Relaxed structures from a DFT study of atomic O adsorbed on Ir(111) precovered with 9.7 O per nm²

They can include metastable forms and reference structures, such as a clean host or a free molecule. Learned potentials proposed many of the starting structures, and made any amorphous part.

A slab (Ir96O11), relaxed in rev-vdW-DF2 with the first 64 atoms held:
107
Lattice="10.9144 0 0 -5.4572 9.4522 0 0 0 25" pbc="T T F"
Ir 1.364 0.788 6
Ir 4.093 0.788 6
Ir 6.822 0.788 6
Ir 9.55 0.788 6
Ir 0 3.151 6
Ir 2.729 3.151 6
Ir 5.457 3.151 6
Ir 8.186 3.151 6
Ir -1.364 5.514 6
Ir 1.364 5.514 6
Ir 4.093 5.514 6
Ir 6.822 5.514 6
Ir -2.729 7.877 6
Ir 0 7.877 6
Ir 2.729 7.877 6
Ir 5.457 7.877 6
Ir 0 0 8.228
Ir 2.729 0 8.228
Ir 5.457 0 8.228
Ir 8.186 0 8.228
Ir -1.364 2.363 8.228
Ir 1.364 2.363 8.228
Ir 4.093 2.363 8.228
Ir 6.822 2.363 8.228
Ir -2.729 4.726 8.228
Ir 0 4.726 8.228
Ir 2.729 4.726 8.228
Ir 5.457 4.726 8.228
Ir -4.093 7.089 8.228
Ir -1.364 7.089 8.228
Ir 1.364 7.089 8.228
Ir 4.093 7.089 8.228
Ir 0 1.575 10.456
Ir 2.729 1.575 10.456
Ir 5.457 1.575 10.456
Ir 8.186 1.575 10.456
Ir -1.364 3.938 10.456
Ir 1.364 3.938 10.456
Ir 4.093 3.938 10.456
Ir 6.822 3.938 10.456
Ir -2.729 6.301 10.456
Ir 0 6.301 10.456
Ir 2.729 6.301 10.456
Ir 5.457 6.301 10.456
Ir -4.093 8.665 10.456
Ir -1.364 8.665 10.456
Ir 1.364 8.665 10.456
Ir 4.093 8.665 10.456
Ir 1.364 0.788 12.684
Ir 4.093 0.788 12.684
Ir 6.822 0.788 12.684
Ir 9.55 0.788 12.684
Ir 0 3.151 12.684
Ir 2.729 3.151 12.684
Ir 5.457 3.151 12.684
Ir 8.186 3.151 12.684
Ir -1.364 5.514 12.684
Ir 1.364 5.514 12.684
Ir 4.093 5.514 12.684
Ir 6.822 5.514 12.684
Ir -2.729 7.877 12.684
Ir 0 7.877 12.684
Ir 2.729 7.877 12.684
Ir 5.457 7.877 12.684
Ir 8.2 0.014 14.891
Ir 6.801 2.348 14.879
Ir -1.345 2.365 14.909
Ir 1.384 2.373 14.906
Ir 4.074 2.375 14.907
Ir -0.017 4.722 14.889
Ir 2.728 4.726 14.939
Ir 5.477 4.735 14.897
Ir 8.184 4.719 14.923
Ir -1.347 7.102 14.913
Ir 1.356 7.067 14.912
Ir 4.074 7.079 14.885
Ir 6.817 7.084 14.936
Ir -2.743 9.442 14.877
Ir 5.453 9.443 14.938
Ir -0.004 9.451 14.913
Ir 5.502 1.526 17.148
Ir 8.162 1.544 17.1
Ir -2.777 6.26 17.146
Ir 1.357 8.714 17.087
Ir -0.036 1.537 17.152
Ir 2.766 1.635 17.175
Ir -1.349 3.905 17.207
Ir 1.412 3.91 17.181
Ir 4.054 3.912 17.156
Ir 6.835 3.949 17.158
Ir 5.494 6.25 17.16
Ir 0.009 6.359 17.178
Ir 2.74 6.35 17.244
Ir -4.058 8.693 17.187
Ir -1.271 8.666 17.172
Ir 4.031 8.753 17.166
O 1.369 0.826 18.438
O 0.029 3.097 18.442
O 5.466 3.124 18.41
O -1.388 5.546 18.428
O -2.669 7.85 18.402
O 5.414 7.876 18.386
O 4.152 0.784 18.47
O 8.148 3.03 18.455
O 1.343 5.505 18.456
O 4.138 5.478 18.458
O 2.648 8.001 18.479

A slab (Ir96O11), relaxed in rev-vdW-DF2 with the first 64 atoms held:
107
Lattice="10.9144 0 0 -5.4572 9.4522 0 0 0 25" pbc="T T F"
Ir 1.364 0.788 6
Ir 4.093 0.788 6
Ir 6.822 0.788 6
Ir 9.55 0.788 6
Ir 0 3.151 6
Ir 2.729 3.151 6
Ir 5.457 3.151 6
Ir 8.186 3.151 6
Ir -1.364 5.514 6
Ir 1.364 5.514 6
Ir 4.093 5.514 6
Ir 6.822 5.514 6
Ir -2.729 7.877 6
Ir 0 7.877 6
Ir 2.729 7.877 6
Ir 5.457 7.877 6
Ir 0 0 8.228
Ir 2.729 0 8.228
Ir 5.457 0 8.228
Ir 8.186 0 8.228
Ir -1.364 2.363 8.228
Ir 1.364 2.363 8.228
Ir 4.093 2.363 8.228
Ir 6.822 2.363 8.228
Ir -2.729 4.726 8.228
Ir 0 4.726 8.228
Ir 2.729 4.726 8.228
Ir 5.457 4.726 8.228
Ir -4.093 7.089 8.228
Ir -1.364 7.089 8.228
Ir 1.364 7.089 8.228
Ir 4.093 7.089 8.228
Ir 0 1.575 10.456
Ir 2.729 1.575 10.456
Ir 5.457 1.575 10.456
Ir 8.186 1.575 10.456
Ir -1.364 3.938 10.456
Ir 1.364 3.938 10.456
Ir 4.093 3.938 10.456
Ir 6.822 3.938 10.456
Ir -2.729 6.301 10.456
Ir 0 6.301 10.456
Ir 2.729 6.301 10.456
Ir 5.457 6.301 10.456
Ir -4.093 8.665 10.456
Ir -1.364 8.665 10.456
Ir 1.364 8.665 10.456
Ir 4.093 8.665 10.456
Ir 1.364 0.788 12.684
Ir 4.093 0.788 12.684
Ir 6.822 0.788 12.684
Ir 9.55 0.788 12.684
Ir 0 3.151 12.684
Ir 2.729 3.151 12.684
Ir 5.457 3.151 12.684
Ir 8.186 3.151 12.684
Ir -1.364 5.514 12.684
Ir 1.364 5.514 12.684
Ir 4.093 5.514 12.684
Ir 6.822 5.514 12.684
Ir -2.729 7.877 12.684
Ir 0 7.877 12.684
Ir 2.729 7.877 12.684
Ir 5.457 7.877 12.684
Ir 8.204 0.012 14.911
Ir 9.553 2.337 14.905
Ir 1.383 2.376 14.898
Ir 4.09 2.359 14.932
Ir 6.806 2.355 14.877
Ir -0.021 4.713 14.879
Ir 2.727 4.722 14.924
Ir 5.479 4.736 14.91
Ir 8.189 4.718 14.913
Ir -1.345 7.093 14.889
Ir 1.379 7.101 14.907
Ir 4.08 7.079 14.884
Ir 6.802 7.091 14.913
Ir -5.454 9.447 14.939
Ir -2.745 9.442 14.885
Ir -0.007 9.447 14.941
Ir 4.041 3.914 17.143
Ir -1.379 4 17.149
Ir -2.688 6.265 17.084
Ir -0.027 6.285 17.098
Ir -0.035 1.552 17.156
Ir 2.721 1.627 17.161
Ir 5.504 1.579 17.19
Ir 8.259 1.576 17.174
Ir 1.383 3.929 17.158
Ir 6.878 4.017 17.172
Ir 2.72 6.323 17.215
Ir 5.504 6.272 17.175
Ir -4.038 8.645 17.243
Ir -1.315 8.552 17.167
Ir 1.321 8.636 17.151
Ir 4.1 8.724 17.183
O 4.083 0.731 18.39
O 6.865 0.764 18.434
O -0.018 3.166 18.413
O 5.471 3.209 18.4
O 4.112 5.468 18.437
O 2.708 7.926 18.443
O 1.366 0.843 18.453
O 8.219 3.193 18.473
O 1.257 5.526 18.452
O -2.66 7.736 18.481
O 5.447 7.852 18.452

A slab (Ir96O11), relaxed in rev-vdW-DF2 with the first 64 atoms held:
107
Lattice="10.9144 0 0 -5.4572 9.4522 0 0 0 25" pbc="T T F"
Ir 1.364 0.788 6
Ir 4.093 0.788 6
Ir 6.822 0.788 6
Ir 9.55 0.788 6
Ir 0 3.151 6
Ir 2.729 3.151 6
Ir 5.457 3.151 6
Ir 8.186 3.151 6
Ir -1.364 5.514 6
Ir 1.364 5.514 6
Ir 4.093 5.514 6
Ir 6.822 5.514 6
Ir -2.729 7.877 6
Ir 0 7.877 6
Ir 2.729 7.877 6
Ir 5.457 7.877 6
Ir 0 0 8.228
Ir 2.729 0 8.228
Ir 5.457 0 8.228
Ir 8.186 0 8.228
Ir -1.364 2.363 8.228
Ir 1.364 2.363 8.228
Ir 4.093 2.363 8.228
Ir 6.822 2.363 8.228
Ir -2.729 4.726 8.228
Ir 0 4.726 8.228
Ir 2.729 4.726 8.228
Ir 5.457 4.726 8.228
Ir -4.093 7.089 8.228
Ir -1.364 7.089 8.228
Ir 1.364 7.089 8.228
Ir 4.093 7.089 8.228
Ir 0 1.575 10.456
Ir 2.729 1.575 10.456
Ir 5.457 1.575 10.456
Ir 8.186 1.575 10.456
Ir -1.364 3.938 10.456
Ir 1.364 3.938 10.456
Ir 4.093 3.938 10.456
Ir 6.822 3.938 10.456
Ir -2.729 6.301 10.456
Ir 0 6.301 10.456
Ir 2.729 6.301 10.456
Ir 5.457 6.301 10.456
Ir -4.093 8.665 10.456
Ir -1.364 8.665 10.456
Ir 1.364 8.665 10.456
Ir 4.093 8.665 10.456
Ir 1.364 0.788 12.684
Ir 4.093 0.788 12.684
Ir 6.822 0.788 12.684
Ir 9.55 0.788 12.684
Ir 0 3.151 12.684
Ir 2.729 3.151 12.684
Ir 5.457 3.151 12.684
Ir 8.186 3.151 12.684
Ir -1.364 5.514 12.684
Ir 1.364 5.514 12.684
Ir 4.093 5.514 12.684
Ir 6.822 5.514 12.684
Ir -2.729 7.877 12.684
Ir 0 7.877 12.684
Ir 2.729 7.877 12.684
Ir 5.457 7.877 12.684
Ir 4.099 7.093 14.843
Ir 2.748 0.012 14.91
Ir 8.171 0.013 14.911
Ir -1.36 2.354 14.931
Ir 1.363 2.363 14.853
Ir 4.087 2.356 14.948
Ir 6.815 2.361 14.85
Ir -2.728 4.727 14.929
Ir 0.004 4.726 14.933
Ir 2.73 4.729 14.93
Ir 5.463 4.707 14.912
Ir -4.091 7.085 14.922
Ir -1.366 7.091 14.852
Ir 1.369 7.083 14.93
Ir -5.455 9.448 14.92
Ir -0.006 9.447 14.943
Ir 5.478 6.327 17.109
Ir 4.126 8.661 17.104
Ir -0.027 1.491 17.172
Ir 2.734 1.525 17.199
Ir 5.412 1.538 17.191
Ir 8.209 1.552 17.179
Ir -1.38 3.932 17.164
Ir 1.383 3.973 17.175
Ir 4.101 3.96 17.19
Ir 6.822 3.967 17.176
Ir -2.797 6.302 17.172
Ir 0.035 6.286 17.182
Ir 2.734 6.301 17.172
Ir -4.184 8.608 17.159
Ir -1.397 8.687 17.197
Ir 1.383 8.659 17.191
O 6.827 0.787 18.446
O 0.009 3.112 18.395
O 2.717 3.14 18.448
O 5.464 3.147 18.435
O 8.184 3.142 18.445
O -1.384 5.53 18.415
O 4.167 5.59 18.449
O -0.01 7.858 18.45
O 2.828 7.9 18.445
O 1.333 0.717 18.462
O -2.798 7.875 18.453

A slab (Ir96O11), relaxed in rev-vdW-DF2 with the first 64 atoms held:
107
Lattice="10.9144 0 0 -5.4572 9.4522 0 0 0 25" pbc="T T F"
Ir 1.364 0.788 6
Ir 4.093 0.788 6
Ir 6.822 0.788 6
Ir 9.55 0.788 6
Ir 0 3.151 6
Ir 2.729 3.151 6
Ir 5.457 3.151 6
Ir 8.186 3.151 6
Ir -1.364 5.514 6
Ir 1.364 5.514 6
Ir 4.093 5.514 6
Ir 6.822 5.514 6
Ir -2.729 7.877 6
Ir 0 7.877 6
Ir 2.729 7.877 6
Ir 5.457 7.877 6
Ir 0 0 8.228
Ir 2.729 0 8.228
Ir 5.457 0 8.228
Ir 8.186 0 8.228
Ir -1.364 2.363 8.228
Ir 1.364 2.363 8.228
Ir 4.093 2.363 8.228
Ir 6.822 2.363 8.228
Ir -2.729 4.726 8.228
Ir 0 4.726 8.228
Ir 2.729 4.726 8.228
Ir 5.457 4.726 8.228
Ir -4.093 7.089 8.228
Ir -1.364 7.089 8.228
Ir 1.364 7.089 8.228
Ir 4.093 7.089 8.228
Ir 0 1.575 10.456
Ir 2.729 1.575 10.456
Ir 5.457 1.575 10.456
Ir 8.186 1.575 10.456
Ir -1.364 3.938 10.456
Ir 1.364 3.938 10.456
Ir 4.093 3.938 10.456
Ir 6.822 3.938 10.456
Ir -2.729 6.301 10.456
Ir 0 6.301 10.456
Ir 2.729 6.301 10.456
Ir 5.457 6.301 10.456
Ir -4.093 8.665 10.456
Ir -1.364 8.665 10.456
Ir 1.364 8.665 10.456
Ir 4.093 8.665 10.456
Ir 1.364 0.788 12.684
Ir 4.093 0.788 12.684
Ir 6.822 0.788 12.684
Ir 9.55 0.788 12.684
Ir 0 3.151 12.684
Ir 2.729 3.151 12.684
Ir 5.457 3.151 12.684
Ir 8.186 3.151 12.684
Ir -1.364 5.514 12.684
Ir 1.364 5.514 12.684
Ir 4.093 5.514 12.684
Ir 6.822 5.514 12.684
Ir -2.729 7.877 12.684
Ir 0 7.877 12.684
Ir 2.729 7.877 12.684
Ir 5.457 7.877 12.684
Ir -2.728 4.728 14.844
Ir 1.371 2.362 14.911
Ir 4.114 2.377 14.904
Ir 6.822 2.364 14.946
Ir 9.539 2.357 14.873
Ir 0.003 4.721 14.919
Ir 2.729 4.744 14.887
Ir 5.458 4.723 14.946
Ir -1.361 7.083 14.919
Ir 1.378 7.1 14.908
Ir 6.811 7.082 14.873
Ir -2.719 9.448 14.914
Ir 0.014 9.448 14.889
Ir 5.449 9.446 14.872
Ir 4.093 7.086 14.959
Ir 2.729 9.449 14.96
Ir 2.643 1.521 17.127
Ir 0.038 1.597 17.089
Ir -1.35 3.954 17.102
Ir -2.704 6.298 17.099
Ir -4.052 8.683 17.087
Ir 5.427 1.622 17.171
Ir 8.227 1.617 17.221
Ir 1.282 3.87 17.155
Ir 4.115 3.873 17.172
Ir 6.818 3.934 17.185
Ir -0.115 6.229 17.158
Ir 2.697 6.259 17.242
Ir 5.514 6.314 17.218
Ir -1.456 8.603 17.155
Ir 1.321 8.642 17.243
Ir 4.151 8.697 17.228
O 4.022 0.763 18.408
O 6.771 0.835 18.448
O 2.677 3.085 18.422
O 1.244 5.432 18.44
O 4.119 5.431 18.447
O -0.122 7.801 18.446
O 9.682 0.88 18.463
O 8.265 3.238 18.461
O 6.937 5.539 18.458
O 2.745 7.876 18.473
O 5.605 7.945 18.462

A slab (Ir96O10), relaxed in rev-vdW-DF2 with the first 64 atoms held:
106
Lattice="10.9144 0 0 -5.4572 9.4522 0 0 0 25" pbc="T T F"
Ir 1.364 0.788 6
Ir 4.093 0.788 6
Ir 6.822 0.788 6
Ir 9.55 0.788 6
Ir 0 3.151 6
Ir 2.729 3.151 6
Ir 5.457 3.151 6
Ir 8.186 3.151 6
Ir -1.364 5.514 6
Ir 1.364 5.514 6
Ir 4.093 5.514 6
Ir 6.822 5.514 6
Ir -2.729 7.877 6
Ir 0 7.877 6
Ir 2.729 7.877 6
Ir 5.457 7.877 6
Ir 0 0 8.228
Ir 2.729 0 8.228
Ir 5.457 0 8.228
Ir 8.186 0 8.228
Ir -1.364 2.363 8.228
Ir 1.364 2.363 8.228
Ir 4.093 2.363 8.228
Ir 6.822 2.363 8.228
Ir -2.729 4.726 8.228
Ir 0 4.726 8.228
Ir 2.729 4.726 8.228
Ir 5.457 4.726 8.228
Ir -4.093 7.089 8.228
Ir -1.364 7.089 8.228
Ir 1.364 7.089 8.228
Ir 4.093 7.089 8.228
Ir 0 1.575 10.456
Ir 2.729 1.575 10.456
Ir 5.457 1.575 10.456
Ir 8.186 1.575 10.456
Ir -1.364 3.938 10.456
Ir 1.364 3.938 10.456
Ir 4.093 3.938 10.456
Ir 6.822 3.938 10.456
Ir -2.729 6.301 10.456
Ir 0 6.301 10.456
Ir 2.729 6.301 10.456
Ir 5.457 6.301 10.456
Ir -4.093 8.665 10.456
Ir -1.364 8.665 10.456
Ir 1.364 8.665 10.456
Ir 4.093 8.665 10.456
Ir 1.364 0.788 12.684
Ir 4.093 0.788 12.684
Ir 6.822 0.788 12.684
Ir 9.55 0.788 12.684
Ir 0 3.151 12.684
Ir 2.729 3.151 12.684
Ir 5.457 3.151 12.684
Ir 8.186 3.151 12.684
Ir -1.364 5.514 12.684
Ir 1.364 5.514 12.684
Ir 4.093 5.514 12.684
Ir 6.822 5.514 12.684
Ir -2.729 7.877 12.684
Ir 0 7.877 12.684
Ir 2.729 7.877 12.684
Ir 5.457 7.877 12.684
Ir 6.823 2.362 14.846
Ir 4.095 7.088 14.846
Ir 2.747 0.011 14.914
Ir -1.36 2.355 14.923
Ir 1.364 2.364 14.859
Ir 4.091 2.355 14.947
Ir -2.724 4.721 14.92
Ir 0.019 4.737 14.915
Ir 2.726 4.723 14.942
Ir 5.445 4.717 14.883
Ir -4.089 7.081 14.922
Ir -1.365 7.09 14.858
Ir 1.363 7.081 14.947
Ir -5.453 9.447 14.92
Ir -0.002 9.448 14.943
Ir 2.716 9.443 14.883
Ir 8.204 1.585 17.105
Ir -1.459 3.875 17.148
Ir 6.846 3.935 17.102
Ir 5.475 6.312 17.107
Ir -4.188 8.6 17.148
Ir 4.119 8.66 17.104
Ir -0.072 1.512 17.173
Ir 2.741 1.529 17.2
Ir 5.445 1.558 17.188
Ir 4.114 3.947 17.209
Ir 1.349 3.959 17.198
Ir -2.8 6.238 17.172
Ir 0.014 6.254 17.201
Ir 2.717 6.285 17.189
Ir -1.382 8.684 17.197
Ir 1.387 8.673 17.209
O 1.316 0.725 18.434
O 6.898 0.852 18.449
O -0.064 3.118 18.419
O 5.555 3.176 18.443
O -1.413 5.451 18.434
O 4.17 5.579 18.45
O -2.793 7.843 18.419
O 2.826 7.903 18.444
O 2.711 3.124 18.46
O -0.019 7.851 18.458
